Relaxed structures from a DFT study of the reaction Ga (second layer) + Si (top layer) → Ga (top layer) + Si (second layer) (direct exchange between the top two layers; the two bonded atoms swap places directly, with no adatom or vacancy to help) on clean Si(001)-2×1, strained by −1.5% in its plane

They can include metastable forms and reference structures, such as a clean host or a free molecule. Learned potentials proposed many of the starting structures, and made any amorphous part.

A slab (GaH32Si111, net moment 1 μB), relaxed in r2SCAN+rVV10 with the first 64 atoms held:
144
Lattice="15.1441 0 0 0 15.1441 0 0 0 22.5" pbc="T T F"
H 1.893 0.771 6
H 5.679 0.771 6
H 9.465 0.771 6
H 13.251 0.771 6
H 1.893 3.015 6
H 5.679 3.015 6
H 9.465 3.015 6
H 13.251 3.015 6
H 1.893 4.557 6
H 5.679 4.557 6
H 9.465 4.557 6
H 13.251 4.557 6
H 1.893 6.801 6
H 5.679 6.801 6
H 9.465 6.801 6
H 13.251 6.801 6
H 1.893 8.343 6
H 5.679 8.343 6
H 9.465 8.343 6
H 13.251 8.343 6
H 1.893 10.587 6
H 5.679 10.587 6
H 9.465 10.587 6
H 13.251 10.587 6
H 1.893 12.129 6
H 5.679 12.129 6
H 9.465 12.129 6
H 13.251 12.129 6
H 1.893 14.373 6
H 5.679 14.373 6
H 9.465 14.373 6
H 13.251 14.373 6
Si 1.893 1.893 6.98
Si 5.679 1.893 6.98
Si 9.465 1.893 6.98
Si 13.251 1.893 6.98
Si 1.893 5.679 6.98
Si 5.679 5.679 6.98
Si 9.465 5.679 6.98
Si 13.251 5.679 6.98
Si 1.893 9.465 6.98
Si 5.679 9.465 6.98
Si 9.465 9.465 6.98
Si 13.251 9.465 6.98
Si 1.893 13.251 6.98
Si 5.679 13.251 6.98
Si 9.465 13.251 6.98
Si 13.251 13.251 6.98
Si 0 1.893 8.354
Si 3.786 1.893 8.354
Si 7.572 1.893 8.354
Si 11.358 1.893 8.354
Si 0 5.679 8.354
Si 3.786 5.679 8.354
Si 7.572 5.679 8.354
Si 11.358 5.679 8.354
Si 0 9.465 8.354
Si 3.786 9.465 8.354
Si 7.572 9.465 8.354
Si 11.358 9.465 8.354
Si 0 13.251 8.354
Si 3.786 13.251 8.354
Si 7.572 13.251 8.354
Si 11.358 13.251 8.354
Si 3.812 0.002 9.727
Si 7.511 -0.001 9.726
Si 3.846 3.784 9.719
Si 7.56 3.793 9.741
Si 11.411 3.792 9.733
Si 15.127 3.784 9.72
Si 3.797 7.577 9.72
Si 7.511 7.567 9.737
Si 11.352 7.564 9.739
Si 15.073 7.572 9.72
Si 3.849 11.363 9.721
Si 7.554 11.358 9.725
Si 11.424 11.359 9.723
Si 15.135 11.361 9.718
Si 11.384 15.137 9.72
Si 15.091 15.142 9.721
Si 1.873 0.005 11.001
Si 1.917 3.785 10.997
Si 9.497 3.797 11.04
Si 1.857 7.578 10.994
Si 9.494 11.348 11.001
Si 1.924 11.362 11.001
Si 9.448 15.116 10.991
Si 9.424 7.502 11.051
Si 5.657 0.02 11.201
Si 5.693 3.795 11.187
Si 13.283 3.779 11.184
Si 5.636 7.574 11.187
Si 13.215 7.566 11.187
Si 5.704 11.379 11.187
Si 13.292 11.367 11.178
Si 13.234 15.136 11.181
Si 1.905 1.896 12.349
Si 9.481 1.864 12.315
Si 1.851 5.684 12.331
Si 9.487 9.434 12.326
Si 1.895 9.468 12.343
Si 1.9 13.255 12.344
Si 9.468 13.232 12.365
Si 9.44 5.649 12.491
Si 5.699 1.916 12.622
Si 13.271 1.879 12.593
Si 5.601 5.685 12.591
Si 13.265 5.668 12.605
Si 5.651 9.483 12.59
Si 13.281 9.474 12.581
Si 5.683 13.27 12.616
Si 13.263 13.251 12.607
Si 7.66 9.539 13.824
Si 11.299 9.585 13.84
Si 0.104 1.778 13.884
Si 7.721 1.846 13.857
Si 3.703 2.022 13.896
Si 11.282 1.961 13.851
Si 11.331 5.5 13.93
Si 3.633 5.568 13.858
Si 0.086 5.794 13.887
Si 0.102 9.357 13.886
Si 3.683 9.588 13.896
Si 11.281 13.123 13.897
Si 3.692 13.152 13.89
Si 0.105 13.368 13.888
Si 7.657 13.454 13.921
Ga 7.441 5.752 14.073
Si 2.804 0.017 14.629
Si 0.982 3.788 14.624
Si 2.779 7.579 14.618
Si 10.573 7.554 14.641
Si 0.993 11.362 14.628
Si 8.611 11.489 14.614
Si 10.37 15.123 14.62
Si 8.585 3.832 14.699
Si 8.311 7.69 15.067
Si 0.589 0.004 15.389
Si 8.163 0.084 15.393
Si 10.83 3.705 15.382
Si 3.192 3.803 15.385
Si 0.568 7.576 15.386
Si 10.817 11.338 15.39
Si 3.207 11.371 15.391

A slab (GaH32Si111, net moment 1 μB), relaxed in r2SCAN+rVV10 with the first 64 atoms held:
144
Lattice="15.1441 0 0 0 15.1441 0 0 0 22.5" pbc="T T F"
H 1.893 0.771 6
H 5.679 0.771 6
H 9.465 0.771 6
H 13.251 0.771 6
H 1.893 3.015 6
H 5.679 3.015 6
H 9.465 3.015 6
H 13.251 3.015 6
H 1.893 4.557 6
H 5.679 4.557 6
H 9.465 4.557 6
H 13.251 4.557 6
H 1.893 6.801 6
H 5.679 6.801 6
H 9.465 6.801 6
H 13.251 6.801 6
H 1.893 8.343 6
H 5.679 8.343 6
H 9.465 8.343 6
H 13.251 8.343 6
H 1.893 10.587 6
H 5.679 10.587 6
H 9.465 10.587 6
H 13.251 10.587 6
H 1.893 12.129 6
H 5.679 12.129 6
H 9.465 12.129 6
H 13.251 12.129 6
H 1.893 14.373 6
H 5.679 14.373 6
H 9.465 14.373 6
H 13.251 14.373 6
Si 1.893 1.893 6.98
Si 5.679 1.893 6.98
Si 9.465 1.893 6.98
Si 13.251 1.893 6.98
Si 1.893 5.679 6.98
Si 5.679 5.679 6.98
Si 9.465 5.679 6.98
Si 13.251 5.679 6.98
Si 1.893 9.465 6.98
Si 5.679 9.465 6.98
Si 9.465 9.465 6.98
Si 13.251 9.465 6.98
Si 1.893 13.251 6.98
Si 5.679 13.251 6.98
Si 9.465 13.251 6.98
Si 13.251 13.251 6.98
Si 0 1.893 8.354
Si 3.786 1.893 8.354
Si 7.572 1.893 8.354
Si 11.358 1.893 8.354
Si 0 5.679 8.354
Si 3.786 5.679 8.354
Si 7.572 5.679 8.354
Si 11.358 5.679 8.354
Si 0 9.465 8.354
Si 3.786 9.465 8.354
Si 7.572 9.465 8.354
Si 11.358 9.465 8.354
Si 0 13.251 8.354
Si 3.786 13.251 8.354
Si 7.572 13.251 8.354
Si 11.358 13.251 8.354
Si 7.547 0 9.72
Si 11.419 0 9.723
Si 3.801 3.784 9.719
Si 7.518 3.789 9.729
Si 11.374 3.788 9.726
Si 15.083 3.786 9.72
Si 3.853 7.575 9.724
Si 7.569 7.566 9.743
Si 11.41 7.569 9.739
Si 15.13 7.575 9.721
Si 3.804 11.359 9.726
Si 7.514 11.357 9.731
Si 11.372 11.36 9.728
Si 15.082 11.36 9.723
Si 3.839 15.141 9.717
Si 15.126 15.142 9.719
Si 1.866 3.786 10.998
Si 9.445 3.806 11.019
Si 1.924 7.577 10.998
Si 9.442 11.341 11.017
Si 1.865 11.356 11.001
Si 1.916 15.142 10.999
Si 9.485 15.131 10.994
Si 9.498 7.562 11.058
Si 5.647 3.788 11.18
Si 13.227 3.791 11.184
Si 5.708 7.585 11.194
Si 13.286 7.589 11.185
Si 5.649 11.351 11.194
Si 13.224 11.364 11.186
Si 5.694 15.127 11.175
Si 13.283 15.137 11.183
Si 1.887 1.892 12.341
Si 9.479 1.894 12.323
Si 1.89 5.681 12.337
Si 1.89 13.25 12.344
Si 9.464 5.649 12.437
Si 1.893 9.466 12.351
Si 9.447 9.471 12.394
Si 9.461 13.25 12.351
Si 5.632 1.879 12.574
Si 13.271 1.888 12.587
Si 5.65 5.679 12.59
Si 13.27 5.692 12.59
Si 5.695 9.472 12.628
Si 13.247 9.482 12.608
Si 5.672 13.248 12.61
Si 13.248 13.253 12.612
Si 11.284 1.775 13.846
Si 7.627 1.865 13.815
Si 3.674 1.773 13.891
Si 0.097 2.006 13.887
Si 0.101 5.576 13.877
Si 7.595 5.675 13.897
Si 3.678 5.798 13.882
Si 11.345 5.898 13.94
Si 3.695 9.351 13.887
Si 11.28 9.362 13.915
Si 0.09 9.584 13.888
Si 7.662 9.578 13.925
Si 0.094 13.14 13.888
Si 7.656 13.119 13.897
Si 3.684 13.36 13.886
Si 11.258 13.365 13.889
Si 0.987 0 14.628
Si 2.793 3.789 14.618
Si 10.577 3.841 14.593
Si 0.986 7.582 14.627
Si 2.799 11.352 14.629
Si 10.35 11.36 14.629
Si 8.592 15.081 14.622
Ga 8.608 7.61 14.858
Si 8.29 3.759 14.966
Si 10.803 0.016 15.386
Si 0.58 3.794 15.377
Si 3.201 7.575 15.388
Si 0.584 11.361 15.386
Si 8.14 11.367 15.393
Si 3.201 15.138 15.391
Si 10.963 7.625 15.489

A slab (GaH32Si111, net moment 1 μB), relaxed in r2SCAN+rVV10 with the first 64 atoms held:
144
Lattice="15.1441 0 0 0 15.1441 0 0 0 22.5" pbc="T T F"
H 1.893 0.771 6
H 5.679 0.771 6
H 9.465 0.771 6
H 13.251 0.771 6
H 1.893 3.015 6
H 5.679 3.015 6
H 9.465 3.015 6
H 13.251 3.015 6
H 1.893 4.557 6
H 5.679 4.557 6
H 9.465 4.557 6
H 13.251 4.557 6
H 1.893 6.801 6
H 5.679 6.801 6
H 9.465 6.801 6
H 13.251 6.801 6
H 1.893 8.343 6
H 5.679 8.343 6
H 9.465 8.343 6
H 13.251 8.343 6
H 1.893 10.587 6
H 5.679 10.587 6
H 9.465 10.587 6
H 13.251 10.587 6
H 1.893 12.129 6
H 5.679 12.129 6
H 9.465 12.129 6
H 13.251 12.129 6
H 1.893 14.373 6
H 5.679 14.373 6
H 9.465 14.373 6
H 13.251 14.373 6
Si 1.893 1.893 6.98
Si 5.679 1.893 6.98
Si 9.465 1.893 6.98
Si 13.251 1.893 6.98
Si 1.893 5.679 6.98
Si 5.679 5.679 6.98
Si 9.465 5.679 6.98
Si 13.251 5.679 6.98
Si 1.893 9.465 6.98
Si 5.679 9.465 6.98
Si 9.465 9.465 6.98
Si 13.251 9.465 6.98
Si 1.893 13.251 6.98
Si 5.679 13.251 6.98
Si 9.465 13.251 6.98
Si 13.251 13.251 6.98
Si 0 1.893 8.354
Si 3.786 1.893 8.354
Si 7.572 1.893 8.354
Si 11.358 1.893 8.354
Si 0 5.679 8.354
Si 3.786 5.679 8.354
Si 7.572 5.679 8.354
Si 11.358 5.679 8.354
Si 0 9.465 8.354
Si 3.786 9.465 8.354
Si 7.572 9.465 8.354
Si 11.358 9.465 8.354
Si 0 13.251 8.354
Si 3.786 13.251 8.354
Si 7.572 13.251 8.354
Si 11.358 13.251 8.354
Si 7.554 0 9.724
Si 11.424 -0.001 9.723
Si 3.797 3.781 9.72
Si 7.511 3.791 9.737
Si 11.352 3.794 9.739
Si 15.072 3.786 9.721
Si 3.846 7.574 9.719
Si 7.56 7.565 9.741
Si 11.412 7.567 9.733
Si 15.127 7.575 9.721
Si 3.812 11.356 9.727
Si 7.512 11.359 9.725
Si 11.384 11.365 9.72
Si 15.091 11.36 9.721
Si 3.849 15.14 9.721
Si 15.135 15.142 9.719
Si 9.494 0.009 11
Si 1.857 3.78 10.993
Si 1.918 7.575 10.997
Si 9.497 7.558 11.04
Si 1.873 11.353 11.002
Si 9.447 11.383 10.991
Si 1.925 15.142 11.001
Si 9.423 3.854 11.051
Si 5.636 3.783 11.187
Si 13.215 3.793 11.187
Si 5.694 7.563 11.187
Si 13.283 7.579 11.185
Si 5.657 11.339 11.2
Si 13.234 11.366 11.181
Si 5.705 15.123 11.188
Si 13.292 15.137 11.178
Si 1.895 1.891 12.345
Si 9.486 1.921 12.325
Si 1.852 5.675 12.329
Si 9.482 9.491 12.316
Si 1.9 13.248 12.343
Si 1.906 9.463 12.352
Si 9.47 13.268 12.364
Si 9.441 5.708 12.491
Si 5.653 1.875 12.59
Si 13.279 1.885 12.581
Si 5.602 5.672 12.591
Si 13.266 5.69 12.607
Si 5.7 9.442 12.621
Si 13.273 9.479 12.593
Si 5.685 13.232 12.618
Si 13.263 13.252 12.608
Si 7.661 1.821 13.826
Si 11.297 1.779 13.839
Si 3.685 1.77 13.897
Si 0.101 2.002 13.887
Si 0.088 5.564 13.887
Si 3.633 5.788 13.856
Si 11.331 5.86 13.933
Si 3.706 9.337 13.898
Si 11.283 9.403 13.85
Si 7.721 9.514 13.858
Si 0.104 9.579 13.887
Si 7.66 13.045 13.921
Si 0.106 13.134 13.887
Si 3.692 13.349 13.889
Si 11.282 13.384 13.898
Ga 7.445 5.599 14.07
Si 2.778 3.778 14.618
Si 10.569 3.808 14.643
Si 0.986 7.57 14.624
Si 2.803 11.34 14.63
Si 10.373 11.384 14.624
Si 8.613 15.014 14.612
Si 0.994 15.14 14.626
Si 8.58 7.525 14.698
Si 8.308 3.666 15.08
Si 10.818 0.025 15.391
Si 0.567 3.782 15.388
Si 3.197 7.553 15.384
Si 10.823 7.657 15.377
Si 8.165 11.274 15.396
Si 0.587 11.356 15.389
Si 3.207 15.13 15.39

A slab (GaH32Si111, net moment 1 μB), relaxed in r2SCAN+rVV10 with the first 64 atoms held:
144
Lattice="15.1441 0 0 0 15.1441 0 0 0 22.5" pbc="T T F"
H 1.893 0.771 6
H 5.679 0.771 6
H 9.465 0.771 6
H 13.251 0.771 6
H 1.893 3.015 6
H 5.679 3.015 6
H 9.465 3.015 6
H 13.251 3.015 6
H 1.893 4.557 6
H 5.679 4.557 6
H 9.465 4.557 6
H 13.251 4.557 6
H 1.893 6.801 6
H 5.679 6.801 6
H 9.465 6.801 6
H 13.251 6.801 6
H 1.893 8.343 6
H 5.679 8.343 6
H 9.465 8.343 6
H 13.251 8.343 6
H 1.893 10.587 6
H 5.679 10.587 6
H 9.465 10.587 6
H 13.251 10.587 6
H 1.893 12.129 6
H 5.679 12.129 6
H 9.465 12.129 6
H 13.251 12.129 6
H 1.893 14.373 6
H 5.679 14.373 6
H 9.465 14.373 6
H 13.251 14.373 6
Si 1.893 1.893 6.98
Si 5.679 1.893 6.98
Si 9.465 1.893 6.98
Si 13.251 1.893 6.98
Si 1.893 5.679 6.98
Si 5.679 5.679 6.98
Si 9.465 5.679 6.98
Si 13.251 5.679 6.98
Si 1.893 9.465 6.98
Si 5.679 9.465 6.98
Si 9.465 9.465 6.98
Si 13.251 9.465 6.98
Si 1.893 13.251 6.98
Si 5.679 13.251 6.98
Si 9.465 13.251 6.98
Si 13.251 13.251 6.98
Si 0 1.893 8.354
Si 3.786 1.893 8.354
Si 7.572 1.893 8.354
Si 11.358 1.893 8.354
Si 0 5.679 8.354
Si 3.786 5.679 8.354
Si 7.572 5.679 8.354
Si 11.358 5.679 8.354
Si 0 9.465 8.354
Si 3.786 9.465 8.354
Si 7.572 9.465 8.354
Si 11.358 9.465 8.354
Si 0 13.251 8.354
Si 3.786 13.251 8.354
Si 7.572 13.251 8.354
Si 11.358 13.251 8.354
Si 7.561 0.001 9.73
Si 11.411 0.002 9.732
Si 3.81 3.786 9.727
Si 7.526 3.786 9.731
Si 11.379 3.786 9.73
Si 15.083 3.786 9.723
Si 3.841 7.578 9.716
Si 7.561 7.571 9.73
Si 11.411 7.57 9.732
Si 15.126 7.575 9.72
Si 3.803 11.358 9.728
Si 7.505 11.358 9.724
Si 11.373 11.358 9.727
Si 15.081 11.358 9.724
Si 3.842 15.139 9.716
Si 15.127 15.142 9.72
Si 9.489 0.015 11.033
Si 1.869 3.786 10.998
Si 9.449 3.785 11.026
Si 1.918 7.576 10.997
Si 9.488 7.556 11.033
Si 1.864 11.358 11.002
Si 9.431 11.357 11.001
Si 1.918 15.142 10.997
Si 5.663 3.785 11.191
Si 13.231 3.786 11.194
Si 5.697 7.591 11.172
Si 13.283 7.578 11.183
Si 5.649 11.358 11.198
Si 13.223 11.358 11.19
Si 5.698 15.125 11.172
Si 13.283 15.139 11.183
Si 1.893 1.891 12.34
Si 1.893 5.682 12.339
Si 1.895 9.465 12.348
Si 1.895 13.252 12.346
Si 9.495 1.91 12.396
Si 9.496 5.66 12.396
Si 9.464 9.468 12.357
Si 9.464 13.246 12.357
Si 5.65 1.867 12.576
Si 13.263 1.879 12.598
Si 5.65 5.704 12.576
Si 13.264 5.693 12.598
Si 5.682 9.466 12.618
Si 13.256 9.468 12.607
Si 5.682 13.249 12.619
Si 13.256 13.249 12.607
Si 3.685 1.77 13.882
Si 7.607 1.843 13.873
Si 11.304 1.822 13.903
Si 0.1 2.002 13.879
Si 0.1 5.569 13.878
Si 7.606 5.729 13.872
Si 3.684 5.801 13.881
Si 11.305 5.753 13.902
Si 3.69 9.352 13.892
Si 11.271 9.367 13.889
Si 0.098 9.577 13.891
Si 7.666 9.611 13.91
Si 0.098 13.138 13.889
Si 7.667 13.105 13.91
Si 3.689 13.363 13.89
Si 11.272 13.352 13.891
Si 0.991 0 14.627
Si 2.807 3.785 14.613
Si 0.991 7.571 14.626
Si 8.627 7.647 14.611
Si 2.797 11.358 14.631
Si 10.372 11.36 14.641
Si 8.628 15.07 14.611
Ga 8.555 3.786 14.831
Si 10.925 3.788 15.102
Si 10.828 0.004 15.368
Si 0.593 3.786 15.371
Si 3.206 7.573 15.392
Si 10.828 7.571 15.368
Si 0.582 11.358 15.388
Si 8.157 11.358 15.421
Si 3.205 15.142 15.392
